Relaxed point defects in Li4Ca4Sb3As (P-62m)

Each is one defect in a periodic cell, named by the atoms that it adds and removes. Nearby atoms may have rearranged, and its site needn't be the most stable one. Unless it was free, the lattice is the bulk crystal's, which may come from another functional.

One interstitial As atom (As10Ca36Li36Sb27, charge -1), loosely relaxed in r2SCAN+rVV10:
109
Lattice="0 0 13.4089 14.9336 0 0 7.4668 12.9329 0" pbc="T T T"
Li 14.006 1.555 0
Li 5.442 6.469 0.007
Sb 14.918 8.607 0.009
Sb 11.192 10.76 0.003
Li 14.134 11.721 0.298
As 6.518 0.839 2.085
Sb 0.014 0.002 2.238
Ca 3.894 0.033 2.241
Ca 8.894 2.563 2.229
Ca 16.452 2.787 2.234
Ca 5.304 3.72 2.225
Ca 12.666 3.84 2.239
Ca 8.171 6.419 2.231
As 11.19 6.488 2.234
Ca 15.592 6.451 2.236
As 18.63 6.497 2.233
Ca 5.306 9.089 2.234
Ca 12.719 9.091 2.233
Ca 16.696 9.874 2.229
Ca 9.013 10.155 2.235
Ca 19.109 12.919 2.244
As 16.026 12.542 2.356
Li 14.216 11.622 4.212
Li 1.717 0.019 4.545
Li 6.452 1.607 4.52
Li 14.013 1.559 4.479
Sb 3.628 2.241 4.531
Sb 11.191 2.204 4.507
Sb 7.453 4.348 4.5
Sb 14.886 4.354 4.484
Li 10.323 4.984 4.47
Li 17.788 5.021 4.477
Li 5.441 6.459 4.453
Li 12.894 6.476 4.475
Li 10.355 7.924 4.474
Li 17.834 7.907 4.54
Sb 7.474 8.578 4.479
Sb 14.92 8.601 4.463
Sb 18.734 10.71 4.528
Sb 11.206 10.761 4.464
Li 6.582 11.37 4.485
Li 16.804 12.915 4.665
Ca 4.426 0.015 6.676
As 7.46 0.013 6.688
Ca 11.809 0.003 6.725
Ca 8.939 2.636 6.697
Ca 16.458 2.752 6.743
Ca 5.223 3.88 6.705
Ca 12.682 3.872 6.713
Ca 8.182 6.453 6.709
As 11.196 6.51 6.712
Ca 15.611 6.503 6.71
As 18.639 6.472 6.724
Ca 5.264 9.078 6.733
Ca 12.74 9.128 6.681
Ca 9.054 10.196 6.708
Ca 16.419 10.309 6.676
Sb 7.464 12.927 6.735
Li 1.802 0.007 8.942
Li 9.136 0.01 8.934
Li 6.59 1.503 8.946
Li 14.009 1.562 8.941
Sb 3.745 2.177 8.939
Sb 11.156 2.185 8.937
Sb 7.451 4.32 8.936
Sb 14.889 4.372 8.941
Li 10.333 5.003 8.936
Li 17.798 5.035 8.937
Li 5.431 6.471 8.931
Li 12.897 6.512 8.942
Li 10.38 7.945 8.938
Li 17.783 7.972 8.942
Sb 7.477 8.593 8.937
Sb 14.922 8.653 8.942
Sb 11.232 10.786 8.94
Sb 18.62 10.764 8.939
Li 21.494 11.375 8.941
Li 14.074 11.477 8.938
Sb 14.917 -0.001 11.149
Ca 16.454 2.753 11.139
As 18.631 6.48 11.148
Ca 5.261 9.082 11.142
Ca 4.421 0.011 11.2
As 7.47 0.019 11.185
Ca 11.783 -0.001 11.166
Ca 8.954 2.641 11.174
Ca 5.214 3.908 11.158
Ca 12.68 3.862 11.17
Ca 8.188 6.464 11.157
As 11.202 6.506 11.165
Ca 15.605 6.506 11.17
Ca 12.737 9.131 11.202
Ca 9.047 10.202 11.168
Ca 16.412 10.322 11.211
Li 6.47 1.675 13.178
Li 1.715 0.016 13.336
Sb 3.634 2.249 13.344
Li 17.833 7.91 13.335
Li 16.761 12.887 13.349
Sb 11.174 2.193 13.39
Sb 7.457 4.376 13.352
Sb 14.88 4.355 13.397
Li 10.322 4.989 13.404
Li 17.785 5.027 13.401
Li 12.893 6.477 13.404
Li 10.351 7.926 13.402
Sb 7.472 8.583 13.396
Sb 18.732 10.705 13.353
Li 6.576 11.372 13.397

One interstitial As atom (As10Ca36Li36Sb27, charge -3), loosely relaxed in r2SCAN+rVV10:
109
Lattice="0 0 13.4089 14.9336 0 0 7.4668 12.9329 0" pbc="T T T"
Li 1.817 0.001 0.002
Li 14.241 1.68 0
Sb 3.678 2.217 0.002
Sb 11.612 2.603 0
Sb 7.489 4.266 -0.001
Sb 15.06 4.462 0.002
Li 2.954 5.017 0.002
Li 10.424 5.041 0.002
Li 5.487 6.479 0.002
Li 12.958 6.466 0.001
Li 10.422 7.917 0.002
Li 17.888 7.888 0.002
Sb 7.594 8.474 -0.001
Sb 14.961 8.663 0.002
Sb 19.08 10.318 0.008
Sb 11.146 10.717 -0.001
Li 6.777 11.253 0.001
Li 15.193 12.931 0.006
As 17.361 12.925 -0.001
Ca 9.057 2.233 1.935
Ca 16.524 10.696 1.938
Ca 11.969 0 2.034
Sb 0.177 0.001 2.244
Ca 8.248 6.36 2.233
Ca 15.713 6.573 2.236
Ca 16.538 2.839 2.261
Ca 5.32 3.793 2.269
Ca 12.781 3.99 2.3
As 3.775 6.357 2.28
As 11.245 6.576 2.279
Ca 5.313 8.942 2.299
Ca 12.786 9.146 2.27
Ca 9.075 10.094 2.261
Ca 11.663 12.931 2.258
As 14.519 12.929 2.389
Li 14.058 1.558 4.443
Sb 11.195 2.136 4.419
Sb 7.538 4.237 4.448
Li 10.363 4.932 4.425
Li 17.832 7.999 4.426
Sb 15.005 8.697 4.449
Sb 18.665 10.795 4.421
Li 6.591 11.376 4.442
Li 1.808 0.001 4.524
Li 6.544 1.473 4.471
Sb 3.73 2.199 4.514
Sb 14.954 4.403 4.505
Li 2.922 5.027 4.505
Li 5.491 6.401 4.492
Li 12.958 6.533 4.493
Li 10.39 7.905 4.504
Sb 7.49 8.53 4.514
Sb 11.196 10.733 4.52
Li 14.01 11.457 4.474
Li 16.587 12.931 4.452
Sb 0.01 -0.001 6.705
Ca 4.42 0.001 6.706
Ca 11.8 0.004 6.706
Ca 8.997 2.573 6.706
Ca 16.497 2.762 6.706
Ca 5.32 3.836 6.706
Ca 12.702 3.825 6.705
Ca 8.219 6.365 6.706
As 3.773 6.46 6.706
As 11.239 6.471 6.706
Ca 15.686 6.566 6.706
Ca 12.785 9.097 6.706
Ca 20.171 9.105 6.706
Ca 9.031 10.171 6.706
Ca 16.464 10.356 6.706
As 14.924 12.93 6.707
Li 1.807 0.001 8.885
Li 6.542 1.471 8.943
Sb 3.731 2.199 8.9
Sb 14.955 4.404 8.903
Li 2.921 5.028 8.906
Li 5.492 6.401 8.917
Li 12.958 6.532 8.918
Li 10.389 7.904 8.907
Sb 7.491 8.529 8.901
Sb 11.195 10.733 8.894
Li 14.007 11.459 8.94
Li 14.06 1.558 8.97
Sb 11.195 2.138 8.993
Sb 7.538 4.237 8.968
Li 10.361 4.933 8.986
Li 17.831 7.997 8.985
Sb 15.005 8.698 8.967
Sb 18.665 10.794 8.99
Li 6.593 11.375 8.97
Li 16.588 12.931 8.958
As 14.512 12.928 11.03
Ca 5.317 3.794 11.142
Ca 12.779 3.992 11.11
As 3.775 6.357 11.131
As 11.242 6.576 11.133
Ca 5.319 8.935 11.105
Ca 12.785 9.144 11.142
Sb 0.179 -0.001 11.167
Ca 4.19 -0.001 11.154
Ca 16.538 2.839 11.151
Ca 8.248 6.363 11.18
Ca 15.715 6.572 11.178
Ca 9.073 10.093 11.151
Ca 19.434 12.931 11.376
Ca 9.057 2.23 11.476
Ca 16.526 10.697 11.475
Li 6.298 1.738 13.402
Li 13.763 11.193 13.403

One interstitial As atom (As10Ca36Li36Sb27, charge +2, atomic moments summing to 0.5 μB), loosely relaxed in r2SCAN+rVV10:
109
Lattice="0 0 13.4089 14.9336 0 0 7.4668 12.9329 0" pbc="T T T"
Li 14.101 11.514 0.093
Ca 11.693 0.006 2.236
As 6.504 0.997 2.23
Ca 8.981 2.683 2.234
Ca 16.479 2.787 2.232
Ca 5.286 3.828 2.234
Ca 12.69 3.845 2.235
Ca 8.172 6.444 2.235
As 11.177 6.466 2.235
Ca 15.589 6.452 2.232
As 18.613 6.513 2.232
Ca 12.699 9.048 2.235
Ca 5.285 9.094 2.234
Ca 16.67 9.857 2.237
Ca 9.023 10.127 2.236
As 15.866 12.593 2.242
Sb 7.524 12.925 2.234
Ca 11.292 12.911 2.23
Li 14.1 11.519 4.369
Li 14.034 1.55 4.472
Sb 3.696 2.217 4.505
Sb 11.178 2.189 4.492
Sb 14.915 4.346 4.481
Sb 7.451 4.353 4.5
Li 10.335 4.997 4.485
Li 17.799 5.043 4.473
Li 5.423 6.477 4.473
Li 12.883 6.473 4.483
Li 10.35 7.91 4.486
Li 17.819 7.912 4.549
Sb 7.453 8.566 4.485
Sb 14.904 8.604 4.475
Sb 18.686 10.743 4.502
Sb 11.215 10.754 4.474
Li 6.576 11.386 4.473
Li 1.73 0.001 4.559
Li 9.292 0.004 4.667
Li 6.532 1.638 4.739
Sb 0 0.003 6.726
As 7.474 0.026 6.694
Ca 11.806 0.004 6.735
Ca 8.979 2.668 6.73
Ca 5.226 3.909 6.746
Ca 12.698 3.862 6.717
Ca 8.187 6.469 6.737
As 11.194 6.485 6.711
Ca 15.612 6.498 6.725
As 18.635 6.474 6.711
Ca 5.252 9.085 6.732
Ca 12.719 9.089 6.705
Ca 9.045 10.193 6.719
Ca 16.418 10.3 6.702
Ca 11.881 12.928 6.71
Ca 16.468 2.757 6.752
Li 1.799 0.001 8.94
Li 9.147 0.015 8.938
Li 6.598 1.509 8.94
Li 14.022 1.567 8.942
Sb 3.749 2.178 8.937
Sb 11.172 2.184 8.94
Sb 7.454 4.33 8.938
Sb 14.899 4.362 8.939
Li 10.344 5.007 8.937
Li 17.795 5.043 8.937
Li 5.433 6.492 8.939
Li 12.898 6.491 8.937
Li 10.368 7.932 8.938
Li 17.784 7.968 8.942
Sb 7.464 8.603 8.938
Sb 14.919 8.644 8.939
Sb 11.229 10.773 8.938
Sb 18.626 10.765 8.938
Li 6.566 11.373 8.935
Li 14.069 11.464 8.939
Ca 11.801 0.005 11.142
Ca 8.977 2.67 11.147
Ca 16.465 2.753 11.125
Ca 5.224 3.912 11.132
Ca 8.188 6.468 11.14
Ca 5.254 9.091 11.142
As 7.474 0.026 11.185
Sb 14.93 -0.001 11.152
Ca 12.696 3.865 11.159
As 11.191 6.485 11.164
Ca 15.611 6.498 11.155
As 18.634 6.482 11.164
Ca 12.718 9.088 11.171
Ca 9.045 10.191 11.158
Ca 16.419 10.299 11.174
Ca 11.88 12.928 11.169
Li 6.527 1.64 13.135
Li 9.285 0.008 13.218
Li 17.817 7.916 13.333
Li 9.193 12.931 13.319
Li 14.03 1.554 13.405
Sb 3.691 2.22 13.37
Sb 11.176 2.187 13.385
Sb 14.91 4.345 13.394
Sb 7.451 4.357 13.377
Li 10.336 4.998 13.393
Li 17.802 5.041 13.396
Li 5.42 6.479 13.404
Li 12.884 6.473 13.397
Li 10.348 7.911 13.39
Sb 7.45 8.568 13.393
Sb 14.905 8.611 13.402
Sb 11.214 10.748 13.403
Sb 18.679 10.746 13.377
Li 6.576 11.388 13.402

One interstitial As atom (As10Ca36Li36Sb27, charge -2, atomic moments summing to 0.4 μB), relaxed in r2SCAN+rVV10:
109
Lattice="0 0 13.4089 14.9336 0 0 7.4668 12.9329 0" pbc="T T T"
Li 1.819 0.003 0.002
Li 6.306 1.66 -0.001
Li 14.215 1.665 0.001
Sb 3.681 2.209 0.001
Sb 11.533 2.574 0.002
Sb 7.49 4.255 0.002
Sb 15.021 4.45 0.002
Li 2.936 5.005 0.002
Li 10.398 5.062 0.003
Li 5.473 6.453 0.001
Li 12.944 6.487 0.001
Li 10.402 7.928 0.002
Li 17.858 7.866 0.003
Sb 7.551 8.486 0.002
Sb 14.961 8.679 0.002
Sb 19.01 10.349 0.002
Sb 11.147 10.725 0.001
Li 6.754 11.271 0.001
Li 15.402 12.93 0.004
Ca 9.033 2.3 2.008
Ca 16.499 10.632 2.012
Ca 12.015 0.005 2.138
Sb 0.185 0 2.246
Ca 8.232 6.364 2.236
Ca 15.698 6.568 2.237
Ca 4.201 0.002 2.261
As 7.088 0.001 2.349
Ca 16.533 2.839 2.26
Ca 5.31 3.785 2.261
Ca 12.769 3.991 2.3
As 3.762 6.355 2.271
As 11.228 6.578 2.27
Ca 5.302 8.94 2.312
Ca 12.776 9.147 2.261
Ca 9.066 10.094 2.26
Sb 11.199 2.148 4.433
Sb 7.535 4.235 4.447
Li 10.36 4.947 4.435
Li 17.826 7.985 4.436
Sb 15.001 8.699 4.448
Sb 18.666 10.786 4.432
Li 1.814 0.001 4.527
Li 9.126 0.001 4.467
Li 6.547 1.47 4.465
Li 14.076 1.566 4.456
Sb 3.734 2.197 4.511
Sb 14.95 4.405 4.502
Li 2.917 5.022 4.501
Li 5.484 6.394 4.493
Li 12.952 6.538 4.491
Li 10.386 7.91 4.501
Sb 7.486 8.528 4.503
Sb 11.2 10.738 4.51
Li 6.608 11.368 4.456
Li 14.013 11.463 4.465
Sb 0.018 0.001 6.705
Ca 4.418 0.001 6.706
As 7.456 -0.001 6.707
Ca 11.81 0 6.706
Ca 8.991 2.578 6.706
Ca 16.5 2.77 6.706
Ca 5.313 3.829 6.706
Ca 12.712 3.843 6.705
Ca 8.216 6.374 6.706
As 3.767 6.453 6.706
As 11.236 6.478 6.706
Ca 15.68 6.558 6.706
Ca 12.779 9.103 6.707
Ca 20.178 9.09 6.705
Ca 9.034 10.165 6.706
Ca 16.46 10.356 6.705
Li 1.814 0.001 8.883
Li 9.126 0.001 8.943
Li 6.546 1.469 8.948
Sb 3.734 2.195 8.902
Sb 14.951 4.405 8.91
Li 2.917 5.022 8.911
Li 5.485 6.394 8.919
Li 12.952 6.537 8.921
Li 10.385 7.91 8.911
Sb 7.487 8.527 8.908
Sb 11.2 10.739 8.903
Li 14.012 11.464 8.948
Li 14.077 1.567 8.956
Sb 11.2 2.15 8.979
Sb 7.535 4.234 8.965
Li 10.359 4.947 8.977
Li 17.825 7.984 8.975
Sb 15.002 8.699 8.964
Sb 18.666 10.784 8.98
Li 6.609 11.368 8.956
As 7.084 0 11.067
Ca 12.767 3.992 11.11
As 3.762 6.355 11.141
As 11.228 6.578 11.142
Ca 5.302 8.938 11.098
Sb 0.186 0 11.165
Ca 4.197 0.002 11.152
Ca 16.533 2.839 11.152
Ca 5.311 3.785 11.151
Ca 8.232 6.363 11.177
Ca 15.699 6.568 11.176
Ca 12.776 9.148 11.15
Ca 9.066 10.094 11.152
Ca 12.017 0.004 11.27
Ca 9.032 2.298 11.404
Ca 16.497 10.633 11.4
Li 13.77 11.274 13.407
As 17.634 12.871 13.407

One interstitial Sb atom (As9Ca36Li36Sb28, charge +1), loosely relaxed in r2SCAN+rVV10:
109
Lattice="0 0 13.4089 14.9336 0 0 7.4668 12.9329 0" pbc="T T T"
Li 6.594 11.409 0.003
Sb 0.099 0.049 2.229
Ca 11.711 0.016 2.231
Ca 3.754 0.153 2.225
Sb 8.056 0.359 2.233
Ca 16.526 2.858 2.228
Ca 9.249 3.132 2.229
Ca 12.809 3.832 2.229
Ca 5.33 3.858 2.229
As 11.164 6.371 2.226
As 3.782 6.467 2.229
Ca 8.146 6.518 2.229
Ca 15.712 6.494 2.228
Ca 12.771 8.926 2.227
Ca 20.189 9.118 2.229
Ca 9.06 10.187 2.227
Ca 16.377 10.268 2.23
As 13.567 11.675 2.232
Li 6.642 1.564 4.512
Li 14.083 1.574 4.47
Sb 3.784 2.233 4.496
Sb 11.247 2.207 4.5
Sb 7.489 4.382 4.497
Sb 14.969 4.362 4.483
Li 2.94 5.048 4.483
Li 12.958 6.435 4.51
Li 5.477 6.497 4.477
Li 10.373 7.898 4.474
Li 17.848 7.96 4.48
Sb 7.509 8.634 4.472
Sb 14.976 8.565 4.512
Sb 11.252 10.747 4.48
Sb 18.674 10.764 4.475
Li 6.596 11.41 4.455
Li 1.759 0.034 4.564
Li 10.396 5.03 4.554
Li 9.34 0.021 4.668
Li 14.138 11.329 4.733
Sb 0.042 0.015 6.721
Ca 4.471 0.031 6.705
As 7.523 0.009 6.712
Ca 11.846 0.012 6.717
Ca 9.006 2.669 6.705
Ca 1.611 2.757 6.718
Ca 5.296 3.9 6.716
Ca 12.768 3.852 6.721
As 3.781 6.493 6.712
Ca 8.196 6.484 6.719
As 11.222 6.477 6.712
Ca 15.706 6.474 6.726
Ca 12.757 9.045 6.731
Ca 5.286 9.118 6.697
Ca 9.052 10.208 6.737
Ca 16.5 10.278 6.723
Li 1.842 0.021 8.933
Li 9.198 0.013 8.931
Li 6.654 1.502 8.936
Li 14.075 1.574 8.932
Sb 3.806 2.186 8.932
Sb 11.21 2.188 8.935
Sb 7.503 4.332 8.932
Sb 14.973 4.349 8.931
Li 2.947 5.034 8.934
Li 10.37 4.993 8.934
Li 5.482 6.497 8.932
Li 12.952 6.462 8.932
Li 10.386 7.919 8.932
Li 17.865 7.963 8.932
Sb 7.486 8.614 8.933
Sb 14.969 8.623 8.934
Sb 11.265 10.776 8.932
Sb 18.688 10.777 8.932
Li 6.6 11.395 8.933
Li 14.121 11.457 8.934
Sb 0.035 0.015 11.144
Ca 11.841 0.013 11.149
Ca 1.61 2.756 11.147
Ca 5.295 3.901 11.149
Ca 12.767 3.851 11.144
Ca 8.194 6.483 11.149
Ca 15.706 6.474 11.14
Ca 12.753 9.043 11.134
Ca 9.049 10.209 11.128
Ca 16.499 10.276 11.142
Ca 4.469 0.03 11.161
As 7.524 0.007 11.156
Ca 9.006 2.671 11.161
As 3.78 6.494 11.153
As 11.22 6.474 11.152
Ca 5.284 9.118 11.168
Li 14.129 11.327 13.136
Li 9.326 0.017 13.194
Li 1.754 0.033 13.299
Li 10.392 5.03 13.315
Li 6.647 1.563 13.357
Li 14.083 1.573 13.396
Sb 3.786 2.235 13.367
Sb 11.245 2.209 13.367
Sb 7.489 4.381 13.372
Sb 14.97 4.361 13.384
Li 2.941 5.047 13.381
Li 12.954 6.432 13.356
Li 5.477 6.498 13.389
Li 10.371 7.9 13.388
Li 17.848 7.96 13.386
Sb 7.503 8.633 13.393
Sb 14.973 8.564 13.352
Sb 11.243 10.745 13.38
Sb 18.672 10.763 13.39

One interstitial Sb atom (As9Ca36Li36Sb28, charge +3), loosely relaxed in r2SCAN+rVV10:
109
Lattice="0 0 13.4089 14.9336 0 0 7.4668 12.9329 0" pbc="T T T"
Sb 3.815 2.205 0.043
Sb 7.425 4.321 0.01
As 6.311 1.796 2.195
Ca 16.478 2.69 2.237
Ca 9.117 2.781 2.235
Ca 12.759 3.781 2.234
Ca 8.251 6.449 2.24
As 11.249 6.42 2.233
Ca 15.561 6.417 2.233
As 18.534 6.684 2.236
Ca 5.349 9.12 2.234
Ca 12.788 9.07 2.23
Ca 16.71 9.831 2.222
Ca 9.087 10.101 2.232
Sb 15.114 12.606 2.216
Ca 11.563 12.8 2.236
Sb 7.534 12.856 2.233
Ca 19.252 12.878 2.232
Ca 5.107 4.247 2.258
Sb 3.791 2.205 4.435
Li 14.066 1.493 4.48
Sb 11.193 2.133 4.474
Sb 7.433 4.322 4.468
Sb 14.972 4.27 4.486
Li 10.398 4.967 4.501
Li 17.775 5.065 4.521
Li 12.928 6.429 4.487
Li 10.409 7.874 4.492
Sb 7.505 8.525 4.493
Sb 14.945 8.56 4.496
Sb 11.255 10.712 4.494
Sb 18.694 10.727 4.491
Li 6.613 11.352 4.487
Li 9.249 12.869 4.509
Li 5.445 6.54 4.558
Li 17.828 7.929 4.569
Li 14.073 11.302 4.635
Li 16.743 12.863 4.628
Li 6.638 1.479 4.758
Ca 9.012 2.614 6.73
Ca 12.736 3.787 6.716
As 11.226 6.414 6.708
Ca 15.641 6.44 6.732
As 3.738 6.458 6.717
Ca 12.742 9.012 6.733
Ca 5.295 9.079 6.732
Ca 9.081 10.161 6.723
Ca 16.478 10.234 6.726
Sb 7.517 12.895 6.712
Ca 11.903 12.888 6.728
As 14.973 12.884 6.721
Ca 19.305 12.899 6.728
Ca 1.567 2.701 6.762
Ca 5.254 3.886 6.752
Ca 8.228 6.437 6.754
Li 6.637 1.45 8.932
Li 14.062 1.512 8.94
Sb 3.785 2.148 8.942
Sb 11.2 2.131 8.931
Sb 7.488 4.283 8.935
Sb 14.936 4.302 8.941
Li 10.381 4.94 8.935
Li 2.895 5.011 8.939
Li 12.933 6.41 8.938
Li 5.471 6.469 8.937
Li 10.397 7.877 8.935
Li 17.831 7.925 8.935
Sb 7.505 8.568 8.936
Sb 14.955 8.581 8.938
Sb 11.26 10.724 8.935
Sb 18.68 10.73 8.935
Li 6.617 11.346 8.937
Li 14.102 11.394 8.933
Li 9.292 12.889 8.939
Li 16.659 12.89 8.932
Ca 9.015 2.615 11.14
Ca 1.571 2.703 11.115
Ca 5.257 3.888 11.122
Ca 8.227 6.436 11.115
Ca 15.644 6.442 11.147
Ca 12.743 9.009 11.144
Ca 5.293 9.074 11.143
Ca 16.481 10.227 11.144
Ca 11.903 12.881 11.139
As 14.98 12.875 11.136
Ca 19.306 12.898 11.144
Ca 12.734 3.788 11.159
As 11.222 6.412 11.169
As 3.738 6.455 11.161
Ca 9.083 10.156 11.152
Sb 7.524 12.895 11.168
Li 6.666 1.439 13.082
Li 14.079 11.293 13.227
Li 16.756 12.856 13.242
Li 5.433 6.536 13.333
Li 17.826 7.934 13.308
Li 14.066 1.492 13.398
Sb 11.192 2.131 13.402
Sb 14.978 4.264 13.39
Li 10.398 4.967 13.382
Li 17.787 5.069 13.37
Li 12.93 6.427 13.391
Li 10.404 7.871 13.383
Sb 7.507 8.509 13.383
Sb 14.949 8.558 13.373
Sb 11.256 10.713 13.381
Sb 18.695 10.727 13.377
Li 6.612 11.345 13.387
Li 9.251 12.865 13.371

One interstitial Sb atom (As9Ca36Li36Sb28, charge -1), loosely relaxed in r2SCAN+rVV10:
109
Lattice="0 0 13.4089 14.9336 0 0 7.4668 12.9329 0" pbc="T T T"
Li 2.92 5.02 0.001
Li 12.927 6.478 0.015
Li 13.983 11.437 0.135
Sb 8.312 0.473 1.921
Sb 0.019 0.022 2.227
Ca 11.634 0.037 2.206
Ca 16.522 2.781 2.232
Ca 9.28 3.201 2.249
Ca 5.331 3.814 2.229
Ca 12.806 3.834 2.234
As 3.754 6.44 2.233
As 11.155 6.402 2.238
Ca 8.113 6.525 2.232
Ca 15.666 6.501 2.249
Ca 20.137 9.112 2.223
Ca 8.992 10.171 2.243
Ca 11.404 12.904 2.223
Ca 12.756 9.165 2.271
Ca 16.348 10.312 2.289
As 13.905 11.872 2.717
Li 6.604 1.195 4.275
Li 9.25 0.052 4.516
Li 14.056 1.567 4.475
Sb 3.757 2.178 4.466
Sb 11.27 2.234 4.514
Sb 14.963 4.337 4.481
Sb 7.468 4.371 4.484
Li 2.914 5.008 4.468
Li 12.928 6.439 4.482
Li 5.442 6.473 4.471
Li 10.311 7.903 4.49
Li 17.806 7.935 4.489
Sb 7.409 8.613 4.477
Sb 18.631 10.762 4.483
Li 21.472 11.403 4.46
Li 9.202 12.922 4.537
Li 10.382 5.036 4.574
Sb 14.939 8.502 4.573
Sb 11.105 10.658 4.56
Li 13.995 11.17 4.957
Ca 11.78 0.018 6.705
Sb 14.925 0.016 6.725
Ca 8.966 2.632 6.666
Ca 1.599 2.733 6.705
Ca 5.285 3.822 6.677
Ca 12.757 3.843 6.732
As 3.758 6.445 6.717
As 11.169 6.432 6.74
Ca 15.683 6.445 6.742
Ca 8.144 6.465 6.711
Ca 12.67 8.979 6.744
Ca 20.162 9.094 6.702
Ca 8.985 10.197 6.744
Ca 16.453 10.277 6.725
Ca 11.899 12.924 6.681
As 14.971 12.93 6.722
Li 1.817 0.007 8.933
Li 9.149 0.013 8.939
Li 6.631 1.473 8.928
Li 14.049 1.569 8.936
Sb 3.78 2.163 8.929
Sb 11.179 2.184 8.933
Sb 7.472 4.313 8.926
Sb 14.962 4.341 8.947
Li 2.925 5.002 8.94
Li 10.337 4.975 8.924
Li 5.444 6.453 8.926
Li 10.348 7.909 8.948
Sb 7.434 8.591 8.937
Sb 14.927 8.614 8.948
Sb 11.226 10.758 8.936
Sb 18.639 10.761 8.943
Li 21.489 11.389 8.935
Li 14.076 11.451 8.907
Li 12.916 6.46 8.963
Li 17.814 7.942 8.953
Sb 0.019 0.025 11.142
As 7.473 0.023 11.106
Ca 11.841 0.012 11.139
Ca 12.755 3.86 11.146
Ca 8.169 6.477 11.149
Ca 9.009 10.203 11.137
Ca 1.612 2.747 11.169
Ca 8.991 2.67 11.159
Ca 5.281 3.856 11.164
As 3.737 6.448 11.162
As 11.2 6.476 11.154
Ca 15.659 6.492 11.178
Ca 12.716 9.083 11.191
Ca 20.168 9.08 11.167
Ca 16.398 10.308 11.174
Ca 11.92 12.919 11.183
Li 16.813 12.927 13.029
Li 6.723 1.575 13.324
Sb 11.264 2.233 13.342
Li 10.385 5.052 13.309
Li 9.209 12.924 13.333
Li 14.064 1.573 13.389
Sb 3.785 2.181 13.4
Sb 7.474 4.4 13.361
Sb 14.967 4.361 13.4
Li 5.446 6.484 13.392
Li 10.334 7.93 13.402
Li 17.802 7.962 13.406
Sb 7.437 8.617 13.395
Sb 14.932 8.605 13.401
Sb 11.119 10.713 13.351
Sb 18.656 10.741 13.358
Li 21.488 11.393 13.399

One interstitial Sb atom (As9Ca36Li36Sb28, charge -3), loosely relaxed in r2SCAN+rVV10:
109
Lattice="0 0 13.4089 14.9336 0 0 7.4668 12.9329 0" pbc="T T T"
Li 1.834 0 0.002
Li 14.236 1.67 0.001
Sb 3.699 2.221 0.002
Sb 7.486 4.319 0.002
Sb 15.063 4.443 -0.001
Li 2.957 5.017 0.002
Li 10.422 5.045 0.004
Li 12.957 6.443 0.002
Li 5.489 6.493 0.002
Li 10.423 7.915 0.002
Li 17.887 7.885 0.004
Sb 7.594 8.491 0.001
Sb 14.959 8.612 0.001
Sb 19.077 10.321 0.002
Sb 11.165 10.711 0
Li 6.771 11.262 0.001
Li 14.943 12.93 0.009
Ca 9.022 2.298 2
Ca 16.488 10.638 1.996
Ca 19.47 12.932 2.121
Ca 8.247 6.379 2.238
Ca 15.713 6.551 2.239
Sb 7.656 12.931 2.248
Ca 4.226 0.001 2.254
Ca 16.547 2.832 2.257
Ca 5.311 3.807 2.278
Ca 12.794 3.995 2.306
As 3.773 6.365 2.283
As 11.239 6.567 2.282
Ca 5.323 8.94 2.306
Ca 12.78 9.123 2.277
Ca 9.084 10.101 2.257
As 7.056 0 2.455
Li 9.12 0.001 4.428
Sb 11.206 2.151 4.436
Li 10.367 4.939 4.434
Li 17.835 7.993 4.433
Sb 18.672 10.782 4.43
Li 1.822 0.001 4.522
Li 6.535 1.472 4.499
Li 14.078 1.565 4.454
Sb 3.733 2.203 4.516
Sb 7.538 4.243 4.456
Sb 14.96 4.398 4.504
Li 2.922 5.025 4.506
Li 5.492 6.406 4.498
Li 12.96 6.527 4.499
Li 10.39 7.906 4.507
Sb 7.492 8.532 4.506
Sb 15.009 8.69 4.455
Sb 11.199 10.731 4.518
Li 6.61 11.367 4.454
Li 14.002 11.458 4.499
Sb 0.019 0.001 6.707
Ca 4.422 0.002 6.706
Ca 8.994 2.569 6.706
Ca 16.503 2.763 6.706
Ca 5.312 3.832 6.706
Ca 12.721 3.837 6.705
Ca 8.225 6.377 6.706
As 3.778 6.457 6.707
As 11.243 6.472 6.707
Ca 15.691 6.551 6.706
Ca 12.78 9.096 6.707
Ca 20.179 9.1 6.705
Ca 9.037 10.171 6.705
Ca 16.47 10.366 6.706
As 14.927 12.931 6.709
Ca 19.272 12.926 6.706
Li 1.822 0.001 8.888
Li 6.533 1.471 8.918
Sb 3.733 2.202 8.896
Sb 14.96 4.4 8.909
Li 2.921 5.025 8.904
Li 5.492 6.407 8.913
Li 12.96 6.527 8.912
Li 10.389 7.906 8.904
Sb 7.494 8.531 8.907
Sb 11.199 10.732 8.895
Li 14.001 11.46 8.918
Li 9.119 0.001 8.985
Li 14.079 1.565 8.96
Sb 11.206 2.152 8.975
Sb 7.538 4.244 8.956
Li 10.366 4.94 8.977
Li 17.834 7.991 8.977
Sb 15.009 8.691 8.96
Sb 18.67 10.78 8.981
Li 6.61 11.367 8.959
As 7.049 -0.001 10.968
Ca 5.31 3.809 11.132
Ca 12.787 3.994 11.106
As 3.772 6.366 11.129
As 11.238 6.565 11.13
Ca 5.32 8.94 11.105
Ca 12.779 9.12 11.132
Ca 4.22 0.002 11.159
Ca 16.548 2.831 11.156
Ca 8.248 6.379 11.175
Ca 15.715 6.552 11.175
Ca 9.082 10.101 11.155
Sb 7.658 12.932 11.164
Ca 19.468 12.929 11.288
Ca 9.017 2.302 11.411
Ca 16.488 10.635 11.416
Li 6.337 1.868 13.398
Sb 11.614 2.607 13.407
Li 13.799 11.059 13.397
Sb 17.26 12.931 13.406
